Relaxed structures from a DFT study of self-trapped holes (a peroxide at charge +2) in amorphous Ga-Zn oxide (Ga:Zn = 1:5)

They can include metastable forms and reference structures, such as a clean host or a free molecule. Learned potentials proposed many of the starting structures, and made any amorphous part.

A periodic cell (Ga12O78Zn60, charge +2), relaxed in r2SCAN:
150
Lattice="12.3414 0 0 0 12.3414 0 0 0 12.3414" pbc="T T T"
Zn 11.215 3.692 0.022
O 0.854 4.149 0.004
Zn 3.567 7.674 0.067
O 9.761 4.973 0.151
Zn 6.133 2.537 0.285
Zn 3.122 10.271 0.337
Ga 0.263 11.714 0.283
Zn 2.837 2.812 0.38
Zn 6.402 10.888 0.593
O 4.695 3.765 0.677
O 4.516 11.571 0.66
Zn 11.859 8.372 0.819
O 7.857 2.355 0.986
Zn 8.607 8.144 0.97
Ga 1.527 5.598 1.074
O 9.637 12.201 1.14
O 0.07 0.781 1.416
Zn 8.483 4.237 1.394
O 6.859 9.048 1.364
O 12.34 10.239 1.44
O 0.153 6.704 1.477
O 2.819 8.767 1.499
Ga 6.188 7.327 1.578
O 7.774 6.387 1.728
O 10.16 8.685 1.91
Ga 8.249 0.826 1.985
O 2.334 2.371 2.133
Zn 10.371 10.627 2.072
Zn 0.42 2.729 2.171
O 11.194 3.779 2.243
Zn 4.446 4.976 2.2
O 7.026 11.83 2.16
O 2.512 5.209 2.561
Zn 1.47 9.763 2.658
Zn 4.416 11.737 2.652
Zn 1.626 0.622 2.775
Zn 11.516 5.657 2.769
O 4.925 6.877 2.826
Zn 11.04 0.63 2.997
Zn 3.87 8.532 3.205
Zn 7.047 10.113 3.19
O 2.44 11.391 3.242
O 8.24 4.03 3.336
O 4.703 1.049 3.535
O 9.169 1.34 3.525
O 5.065 10.041 3.478
Zn 3.694 2.632 3.626
Zn 8.186 5.999 3.604
Zn 9.912 3.146 3.759
O 5.013 4.106 3.817
Ga 10.016 8.256 3.761
O 0.208 1.476 3.858
O 10.097 6.378 3.935
O 10.363 11.366 3.889
O 8.318 8.856 4.076
O 2.254 8.945 4.306
Zn 6.736 3.457 4.415
Ga 2.167 5.205 4.397
O 0.418 5.836 4.472
O 11.513 8.812 4.61
Zn 5.128 5.98 4.731
Zn 0.752 7.776 4.879
O 2.338 3.421 4.968
Zn 8.828 12.272 4.981
Zn 5.632 0.509 5.084
O 6.982 5.909 5.074
O 7.028 11.308 5.129
Zn 0.436 2.708 5.231
Zn 2.426 10.89 5.176
O 10.904 3.379 5.432
O 3.369 6.109 5.436
Zn 5.242 10.23 5.433
Zn 11.294 10.58 5.402
Zn 10.99 5.416 5.549
O 6.329 2.196 5.802
Zn 8.046 9.714 5.811
O 4.046 11.656 6.108
O 5.097 8.513 6.171
O 0.712 11.015 6.274
Zn 3.315 7.876 6.37
O 9.694 10.582 6.578
O 8.795 0.972 6.691
Ga 7.652 6.485 6.664
O 1.422 7.911 6.72
Zn 2.918 2.941 6.751
O 9.319 5.727 6.837
Zn 10.258 2.202 6.892
O 1.038 2.165 7.028
O 7.928 8.268 7.131
Zn 0.51 0.273 7.328
Ga 7.193 1.695 7.338
O 11.992 5.328 7.355
Zn 0.565 9.464 7.531
Zn 1.254 6.334 7.744
O 6.253 6.006 7.821
Zn 9.632 8.949 7.804
Zn 4.445 0.039 7.884
Zn 5.742 8.071 7.906
Zn 0.07 3.495 8
O 2.443 4.642 8.001
O 11.104 0.733 8.057
O 3.847 1.984 8.122
Zn 9.481 11.918 8.148
O 6.33 0.334 8.229
Ga 10.337 5.271 8.247
O 11.389 8.457 8.306
Zn 4.29 5.618 8.442
O 3.723 7.399 8.369
O 10.498 3.442 8.497
O 7.642 2.944 8.641
Zn 6.86 4.603 9.045
O 1.742 3.959 9.153
O 1.433 9.795 9.22
O 1.188 0.422 9.255
O 9.355 10.226 9.321
Zn 2.291 1.969 9.356
Zn 2.558 8.26 9.623
O 6.253 8.626 9.646
Zn 4.857 2.537 9.746
Zn 9.256 2.486 9.708
O 1.096 6.763 9.722
O 3.913 11.613 9.712
O 4.926 4.467 9.837
Ga 11.762 7.529 9.836
Zn 11.71 0.989 9.912
O 10.472 6.143 9.859
O 8.894 0.591 9.991
Ga 2.074 11.291 9.978
Zn 7.002 0.237 10.07
Zn 7.907 9.523 10.307
Zn 5.051 10.044 10.296
Zn 10.876 10.121 10.432
O 7.541 5.452 10.604
Zn 1.493 5.151 10.731
Zn 6.611 7.146 10.8
O 5.834 1.496 11.052
O 3.17 2.035 11.064
O 10.756 2.256 11.128
O 3.558 9.087 11.092
O 6.705 10.888 11.051
Ga 9.148 6.083 11.192
O 11.447 11.768 11.181
O 11.527 8.57 11.297
O 8.517 7.858 11.411
Zn 4.198 0.393 11.486
Zn 4.646 5.104 11.615
Zn 9.789 0.543 11.726
O 1.901 11.512 11.819
O 2.78 5.931 12.043
O 5.378 6.835 12.296

A periodic cell (Ga12O78Zn60, charge +2), relaxed in HSE06:
150
Lattice="12.3414 0 0 0 12.3414 0 0 0 12.3414" pbc="T T T"
Zn 11.207 3.71 0.007
O 0.837 4.168 0
O 9.747 4.978 0.138
Zn 3.567 7.67 0.074
Zn 6.142 2.524 0.286
Zn 3.127 10.268 0.314
Ga 0.261 11.702 0.278
Zn 2.874 2.807 0.391
Zn 6.391 10.883 0.6
O 4.71 3.768 0.675
O 4.51 11.572 0.663
Zn 11.85 8.367 0.813
O 7.859 2.35 0.998
Zn 8.598 8.139 0.987
Ga 1.522 5.596 1.07
O 9.658 12.214 1.155
O 0.079 0.771 1.401
Zn 8.492 4.231 1.397
O 6.851 9.043 1.369
O 0.002 10.233 1.435
O 0.163 6.708 1.483
O 2.83 8.777 1.496
Ga 6.186 7.328 1.583
O 7.765 6.392 1.737
O 10.159 8.683 1.913
Ga 8.261 0.824 1.99
O 2.338 2.367 2.128
Zn 0.416 2.719 2.144
Zn 10.381 10.621 2.078
O 7.049 11.827 2.149
O 11.196 3.784 2.237
Zn 4.436 4.978 2.199
O 2.503 5.198 2.554
Zn 1.483 9.769 2.652
Zn 4.399 11.736 2.657
Zn 1.611 0.626 2.768
Zn 11.528 5.658 2.776
O 4.92 6.879 2.817
Zn 11.033 0.631 2.982
Zn 3.867 8.541 3.207
Zn 7.04 10.12 3.195
O 2.428 11.401 3.246
O 8.248 4.028 3.338
O 4.703 1.047 3.535
O 9.169 1.341 3.529
O 5.061 10.047 3.484
Zn 3.695 2.63 3.623
Zn 8.195 5.99 3.607
O 0.194 1.495 3.834
Zn 9.921 3.145 3.758
O 5.016 4.104 3.806
Ga 10.021 8.252 3.761
O 10.102 6.379 3.937
O 10.371 11.37 3.887
O 8.328 8.857 4.066
O 2.251 8.951 4.307
Zn 6.734 3.46 4.413
Ga 2.17 5.2 4.39
O 0.427 5.834 4.475
O 11.505 8.802 4.622
Zn 5.133 5.974 4.71
Zn 0.757 7.78 4.885
O 2.34 3.423 4.968
Zn 8.827 12.271 4.985
Zn 5.633 0.512 5.081
O 6.985 5.909 5.074
O 7.03 11.3 5.126
Zn 0.436 2.705 5.219
Zn 2.415 10.897 5.177
O 10.905 3.38 5.438
O 3.373 6.108 5.416
Zn 5.235 10.239 5.439
Zn 11.29 10.574 5.398
Zn 10.991 5.414 5.554
O 6.34 2.193 5.8
Zn 8.054 9.701 5.801
O 4.043 11.663 6.108
O 5.094 8.531 6.188
O 0.703 11.019 6.281
Zn 3.325 7.854 6.378
O 9.687 10.583 6.573
O 8.791 0.976 6.693
Ga 7.657 6.477 6.661
O 1.427 7.906 6.725
Zn 2.896 2.937 6.759
O 9.316 5.716 6.847
Zn 10.247 2.208 6.899
O 1.022 2.167 7.019
O 7.938 8.255 7.123
Zn 0.5 0.278 7.338
Ga 7.194 1.698 7.339
O 11.987 5.336 7.362
Zn 0.577 9.458 7.533
O 6.256 5.997 7.809
Zn 1.252 6.335 7.753
Zn 9.631 8.965 7.806
Zn 4.446 0.046 7.885
Zn 5.754 8.054 7.905
Zn 0.067 3.505 7.99
O 2.429 4.624 8.028
O 11.095 0.736 8.062
O 3.838 1.984 8.129
Zn 9.475 11.921 8.144
O 6.33 0.342 8.228
Ga 10.337 5.269 8.249
O 11.388 8.481 8.326
Zn 4.301 5.608 8.438
O 3.721 7.382 8.373
O 10.501 3.446 8.5
O 7.643 2.948 8.633
Zn 6.863 4.605 9.048
O 1.741 3.962 9.146
O 1.451 9.8 9.212
O 1.185 0.424 9.261
O 9.346 10.231 9.324
Zn 2.292 1.965 9.367
Zn 2.559 8.26 9.619
O 6.257 8.627 9.642
Zn 9.256 2.48 9.706
O 1.087 6.764 9.726
O 3.909 11.608 9.711
Zn 4.846 2.54 9.757
O 4.932 4.468 9.842
Ga 11.757 7.527 9.835
Zn 11.699 0.973 9.915
O 10.463 6.15 9.852
O 8.891 0.595 10.007
Ga 2.073 11.296 9.973
Zn 7.002 0.238 10.07
Zn 7.9 9.531 10.311
Zn 5.052 10.038 10.29
Zn 10.878 10.114 10.421
O 7.546 5.471 10.59
Zn 1.492 5.155 10.731
Zn 6.619 7.161 10.815
O 5.833 1.496 11.054
O 3.174 2.026 11.071
O 10.76 2.259 11.126
O 3.567 9.072 11.09
O 6.694 10.889 11.055
Ga 9.145 6.094 11.186
O 11.443 11.758 11.184
O 11.522 8.563 11.292
O 8.52 7.864 11.423
Zn 4.208 0.38 11.472
Zn 4.652 5.109 11.618
Zn 9.805 0.557 11.737
O 1.891 11.496 11.808
O 2.78 5.927 12.048
O 5.381 6.836 12.302

A periodic cell (Ga12O78Zn60, charge +1, net moment 1 μB), relaxed in r2SCAN:
150
Lattice="12.3414 0 0 0 12.3414 0 0 0 12.3414" pbc="T T T"
Zn 11.213 3.67 0.004
O 9.768 4.964 0.127
Zn 3.54 7.652 0.077
O 0.85 4.079 0.159
Zn 6.136 2.556 0.259
Zn 3.127 10.258 0.344
Ga 0.257 11.703 0.265
Zn 2.841 2.807 0.412
Zn 6.405 10.878 0.598
O 4.706 3.784 0.67
O 4.522 11.553 0.678
Zn 11.862 8.373 0.814
O 7.853 2.355 0.98
Zn 8.617 8.137 0.978
Ga 1.512 5.593 1.092
O 9.639 12.198 1.131
O 0.068 0.782 1.385
Zn 8.505 4.229 1.387
O 6.866 9.042 1.364
O 12.338 10.24 1.443
O 0.139 6.705 1.487
O 2.81 8.757 1.513
Ga 6.19 7.322 1.558
O 7.777 6.383 1.717
O 10.165 8.687 1.92
Ga 8.243 0.823 1.969
Zn 0.419 2.753 2.104
Zn 10.373 10.629 2.074
O 2.344 2.364 2.161
Zn 4.448 4.971 2.2
O 7.031 11.823 2.158
O 11.151 3.772 2.253
O 2.528 5.233 2.561
Zn 1.468 9.775 2.663
Zn 4.41 11.746 2.663
Zn 1.599 0.634 2.778
Zn 11.504 5.642 2.767
O 4.932 6.885 2.808
Zn 11.027 0.643 2.968
Zn 3.857 8.521 3.227
Zn 7.038 10.111 3.196
O 2.434 11.41 3.245
O 8.222 4.025 3.327
O 4.725 1.06 3.537
O 9.151 1.335 3.516
O 5.055 10.04 3.482
Zn 8.187 5.991 3.596
Zn 3.683 2.625 3.663
O 0.176 1.503 3.822
Zn 9.899 3.14 3.758
O 5.013 4.112 3.823
Ga 10.023 8.257 3.772
O 10.092 6.38 3.93
O 10.376 11.374 3.888
O 8.325 8.867 4.077
O 2.236 8.969 4.317
Zn 6.724 3.424 4.39
Ga 2.165 5.197 4.391
O 0.417 5.841 4.464
O 11.511 8.805 4.64
Zn 5.144 6 4.705
O 2.327 3.422 4.943
Zn 0.763 7.773 4.909
Zn 8.83 12.277 4.981
Zn 5.616 0.504 5.106
O 6.987 5.949 5.064
O 7.028 11.307 5.125
Zn 0.421 2.726 5.203
Zn 2.424 10.902 5.181
O 3.37 6.214 5.322
O 10.881 3.388 5.42
Zn 5.238 10.233 5.441
Zn 11.302 10.587 5.409
Zn 10.999 5.416 5.548
O 6.335 2.191 5.798
Zn 8.05 9.725 5.812
O 4.045 11.664 6.112
O 5.108 8.517 6.173
O 0.717 11.02 6.285
Zn 3.323 7.883 6.429
O 9.698 10.588 6.576
O 8.804 0.978 6.687
Ga 7.654 6.503 6.66
Zn 2.829 3.006 6.832
O 9.319 5.755 6.825
O 1.42 7.884 6.758
Zn 10.285 2.201 6.892
O 0.978 2.181 6.985
O 7.936 8.284 7.135
Zn 0.528 0.298 7.333
Ga 7.198 1.692 7.336
O 11.975 5.347 7.345
O 2.696 4.854 7.531
Zn 0.602 9.464 7.542
Zn 1.314 6.234 7.74
O 6.27 6.013 7.818
Zn 9.629 8.967 7.819
Zn 4.414 0.078 7.9
Zn 5.755 8.088 7.923
O 11.108 0.729 8.068
Zn 0.074 3.514 8.077
O 6.322 0.319 8.199
O 3.774 1.97 8.175
Ga 10.327 5.266 8.232
Zn 9.484 11.926 8.155
Zn 4.302 5.606 8.333
O 3.808 7.457 8.405
O 11.394 8.576 8.407
O 10.446 3.444 8.476
O 7.614 2.936 8.646
Zn 6.838 4.595 9.048
O 1.47 9.786 9.23
O 1.203 0.399 9.255
O 9.353 10.247 9.329
O 1.382 3.732 9.433
Zn 2.217 2.02 9.471
Zn 2.574 8.236 9.634
Zn 9.246 2.481 9.702
O 1.134 6.734 9.708
O 6.293 8.638 9.66
O 3.941 11.597 9.729
Zn 4.801 2.553 9.76
O 4.905 4.49 9.818
O 10.47 6.156 9.837
Ga 11.808 7.494 9.835
Zn 11.735 0.996 9.914
Zn 6.985 0.236 10.043
O 8.876 0.591 9.979
Ga 2.1 11.29 9.982
Zn 7.933 9.537 10.338
Zn 5.062 10.025 10.3
Zn 10.971 10.079 10.32
O 7.548 5.455 10.592
Zn 1.504 5.059 10.725
Zn 6.608 7.139 10.794
O 5.85 1.513 11.03
O 3.209 1.991 11.129
O 10.742 2.232 11.127
O 3.573 9.072 11.113
O 6.709 10.899 11.06
Ga 9.156 6.087 11.177
O 11.45 11.736 11.155
O 11.558 8.544 11.293
O 8.523 7.856 11.422
Zn 4.243 0.374 11.498
Zn 4.612 5.108 11.592
Zn 9.789 0.496 11.694
O 1.902 11.487 11.823
O 2.737 5.913 12.034
O 5.364 6.83 12.285

A periodic cell (Ga12O78Zn60, charge +1, net moment 1 μB), relaxed in HSE06:
150
Lattice="12.3414 0 0 0 12.3414 0 0 0 12.3414" pbc="T T T"
O 0.839 4.095 0.149
O 9.755 4.969 0.118
Zn 3.542 7.649 0.084
Zn 6.139 2.543 0.261
Zn 3.132 10.255 0.322
Ga 0.256 11.691 0.262
Zn 2.864 2.81 0.414
Zn 6.394 10.872 0.604
O 4.715 3.786 0.666
O 4.516 11.555 0.678
Zn 11.851 8.367 0.812
O 7.851 2.35 0.99
Zn 8.608 8.13 0.994
Ga 1.511 5.591 1.091
O 9.652 12.205 1.141
O 0.073 0.771 1.373
Zn 8.509 4.221 1.388
O 6.858 9.037 1.369
O 0 10.235 1.438
O 0.151 6.707 1.49
O 2.82 8.768 1.509
Ga 6.187 7.323 1.563
O 7.767 6.388 1.728
O 10.164 8.685 1.923
Ga 8.254 0.82 1.972
Zn 0.415 2.747 2.084
Zn 10.383 10.623 2.08
O 7.049 11.821 2.149
O 2.345 2.361 2.151
O 11.152 3.78 2.246
Zn 4.439 4.974 2.198
O 2.517 5.218 2.559
Zn 1.482 9.781 2.655
Zn 4.395 11.746 2.667
Zn 1.586 0.639 2.767
Zn 11.516 5.647 2.776
O 4.925 6.885 2.799
Zn 11.022 0.642 2.959
Zn 3.855 8.529 3.226
Zn 7.032 10.118 3.201
O 2.422 11.421 3.248
O 8.226 4.022 3.328
O 4.724 1.058 3.536
O 9.152 1.335 3.516
O 5.051 10.045 3.488
Zn 8.192 5.982 3.601
Zn 3.683 2.625 3.651
O 0.166 1.524 3.799
Zn 9.905 3.14 3.756
O 5.016 4.109 3.81
Ga 10.024 8.252 3.772
O 10.094 6.381 3.932
O 10.386 11.378 3.886
O 8.334 8.871 4.069
O 2.233 8.975 4.313
Zn 6.721 3.42 4.385
Ga 2.17 5.194 4.392
O 0.427 5.839 4.468
Zn 5.145 5.988 4.691
O 11.5 8.792 4.653
O 2.329 3.419 4.944
Zn 0.767 7.777 4.912
Zn 8.828 12.278 4.983
Zn 5.611 0.508 5.105
O 6.988 5.958 5.065
O 7.03 11.3 5.124
Zn 0.417 2.725 5.194
Zn 2.413 10.908 5.18
O 3.374 6.194 5.328
O 10.88 3.389 5.423
Zn 5.233 10.242 5.445
Zn 11.297 10.58 5.405
Zn 10.996 5.413 5.552
O 6.344 2.186 5.798
Zn 8.057 9.713 5.805
O 4.044 11.673 6.111
O 5.103 8.539 6.194
O 0.709 11.024 6.29
Zn 3.334 7.857 6.433
O 9.692 10.59 6.573
O 8.805 0.984 6.687
Ga 7.66 6.498 6.658
Zn 2.817 2.967 6.822
O 9.314 5.741 6.837
O 1.429 7.888 6.758
Zn 10.281 2.209 6.901
O 0.961 2.178 6.974
O 7.947 8.272 7.129
Zn 0.518 0.299 7.344
Ga 7.202 1.694 7.335
O 11.97 5.355 7.348
O 2.687 4.841 7.538
Zn 0.609 9.461 7.546
O 6.276 6.007 7.811
Zn 1.289 6.258 7.755
Zn 9.631 8.981 7.819
Zn 4.421 0.08 7.902
Zn 5.763 8.073 7.923
O 11.099 0.727 8.074
Zn 0.091 3.529 8.077
O 6.327 0.328 8.201
O 3.771 1.965 8.175
Ga 10.33 5.261 8.234
Zn 9.477 11.929 8.153
Zn 4.319 5.608 8.35
O 3.801 7.44 8.411
O 11.396 8.583 8.414
O 10.462 3.447 8.484
O 7.626 2.942 8.632
Zn 6.844 4.595 9.051
O 1.485 9.795 9.223
O 1.202 0.406 9.261
O 9.345 10.247 9.332
O 1.434 3.766 9.392
Zn 2.212 2.028 9.48
Zn 2.57 8.239 9.634
Zn 9.251 2.476 9.698
O 1.12 6.741 9.719
O 6.292 8.636 9.658
O 3.936 11.591 9.727
Zn 4.787 2.55 9.768
O 4.912 4.484 9.823
O 10.463 6.161 9.831
Ga 11.797 7.498 9.837
Zn 11.725 0.98 9.916
Zn 6.987 0.24 10.048
O 8.875 0.594 9.993
Ga 2.097 11.298 9.978
Zn 7.922 9.543 10.338
Zn 5.061 10.019 10.298
Zn 10.959 10.076 10.326
O 7.554 5.469 10.582
Zn 1.494 5.058 10.726
Zn 6.619 7.151 10.81
O 5.847 1.512 11.032
O 3.209 1.983 11.132
O 10.749 2.235 11.127
O 3.579 9.059 11.112
O 6.699 10.9 11.063
Ga 9.154 6.096 11.171
O 11.447 11.73 11.16
O 11.544 8.539 11.293
O 8.526 7.858 11.432
Zn 4.248 0.363 11.485
Zn 4.615 5.113 11.595
Zn 9.805 0.513 11.706
O 1.892 11.474 11.814
O 2.738 5.911 12.041
Zn 11.205 3.686 12.336
O 5.368 6.83 12.291

A periodic cell (Ga12O78Zn60, charge +1, net moment 1 μB), relaxed in HSE06:
150
Lattice="12.3414 0 0 0 12.3414 0 0 0 12.3414" pbc="T T T"
Zn 3.5 7.577 0.013
Zn 6.295 2.593 0.306
Zn 3.138 10.227 0.277
Ga 0.232 11.656 0.289
Zn 2.809 2.814 0.517
O 0.887 3.827 0.475
Zn 6.377 10.891 0.615
O 4.81 3.764 0.691
O 4.487 11.546 0.708
Zn 11.886 8.309 0.811
O 8.046 2.198 0.89
Ga 1.518 5.487 0.991
Zn 8.634 8.176 0.997
O 9.6 12.037 1.108
Zn 9.191 3.784 1.312
O 0.027 0.704 1.448
O 0.156 6.607 1.416
O 6.844 9.068 1.35
Ga 6.217 7.326 1.546
O 2.849 8.731 1.467
O 0.038 10.178 1.452
O 7.827 6.48 1.674
O 10.21 8.646 1.943
Ga 8.295 0.708 1.983
Zn 0.262 2.731 2.029
Zn 10.44 10.582 2.115
Zn 4.478 4.945 2.193
O 6.981 11.821 2.199
O 2.373 2.34 2.271
O 10.936 3.74 2.407
O 2.566 5.274 2.494
Zn 1.545 9.778 2.638
Zn 11.487 5.596 2.715
Zn 4.403 11.755 2.696
Zn 1.579 0.669 2.815
O 4.971 6.869 2.789
Zn 11.051 0.625 3.081
O 8.191 3.893 3.234
Zn 3.876 8.48 3.176
Zn 7.009 10.089 3.194
O 2.415 11.425 3.271
Zn 8.202 5.825 3.442
O 9.141 1.254 3.549
O 4.714 1.04 3.619
O 5.037 10.011 3.567
Zn 3.656 2.612 3.743
O 0.166 1.6 3.837
O 5.005 4.079 3.827
Ga 9.989 8.196 3.774
Zn 9.808 3.082 3.936
O 10.079 6.334 3.908
O 10.4 11.347 3.915
O 8.334 8.909 4.069
Zn 6.709 3.321 4.302
Ga 2.194 5.224 4.321
O 2.274 8.941 4.319
O 0.437 5.84 4.428
Zn 5.182 5.924 4.653
O 11.434 8.752 4.714
Zn 0.724 7.781 4.845
O 7.032 6 4.97
Zn 8.813 12.253 5.035
O 2.338 3.515 5.067
Zn 5.618 0.534 5.177
Zn 2.386 10.964 5.191
O 6.991 11.296 5.197
Zn 0.436 2.78 5.257
O 3.412 6.225 5.265
Zn 11.279 10.555 5.438
O 10.864 3.375 5.51
Zn 11.012 5.398 5.521
Zn 5.196 10.333 5.492
O 6.336 2.218 5.822
Zn 8.063 9.716 5.801
Zn 3.266 7.915 6.227
O 3.985 11.692 6.188
O 5.079 8.586 6.271
O 0.693 11.072 6.271
Ga 7.694 6.473 6.57
O 9.662 10.587 6.595
O 8.771 0.982 6.72
O 1.403 7.923 6.695
O 9.362 5.801 6.799
Zn 10.27 2.189 6.962
Zn 2.75 3.2 7.007
O 0.939 2.272 7.077
O 7.903 8.259 7.123
O 11.991 5.312 7.348
Zn 0.55 0.351 7.354
Ga 7.178 1.712 7.363
Zn 0.596 9.499 7.513
Zn 1.305 6.258 7.597
O 6.304 5.995 7.748
Zn 9.618 8.973 7.836
Zn 5.946 8.074 7.947
Zn 4.327 0.189 7.97
O 11.092 0.679 8.041
O 2.619 4.888 8.094
O 6.246 0.372 8.207
Zn 0.03 3.528 8.229
Ga 10.332 5.281 8.213
Zn 4.383 5.636 8.203
O 3.921 7.591 8.209
Zn 9.441 11.917 8.185
O 3.641 2.052 8.319
O 11.411 8.65 8.424
O 10.37 3.474 8.508
O 7.58 2.938 8.676
Zn 6.861 4.621 9.076
O 1.578 9.895 9.106
O 1.195 0.443 9.282
O 9.327 10.212 9.35
Zn 2.625 8.347 9.498
O 1.242 6.889 9.57
Zn 2.07 2.129 9.655
Zn 9.199 2.453 9.728
O 6.312 8.614 9.72
Zn 4.754 2.613 9.847
O 4.945 4.562 9.82
O 10.519 6.221 9.773
Ga 11.878 7.512 9.799
O 3.951 11.635 9.798
Zn 11.686 0.88 9.893
O 8.825 0.546 9.966
O 0.778 3.616 10.008
Ga 2.108 11.355 9.992
Zn 6.925 0.269 10.052
Zn 1.948 5.137 10.126
Zn 5.073 10.034 10.314
Zn 10.944 10.023 10.338
Zn 7.929 9.546 10.408
O 7.655 5.474 10.571
Zn 6.702 7.126 10.876
O 5.85 1.559 11.085
O 10.71 2.109 11.058
O 3.585 9.016 11.061
O 6.691 10.917 11.078
O 3.201 2.045 11.206
Ga 9.269 6.059 11.188
O 11.43 11.671 11.18
O 11.646 8.521 11.282
O 8.607 7.838 11.442
Zn 4.253 0.424 11.553
Zn 11.673 3.695 11.579
Zn 4.678 5.075 11.632
Zn 9.752 0.446 11.704
O 1.87 11.458 11.826
O 2.706 5.807 11.888
O 10.077 4.811 12.226
O 5.363 6.828 12.286
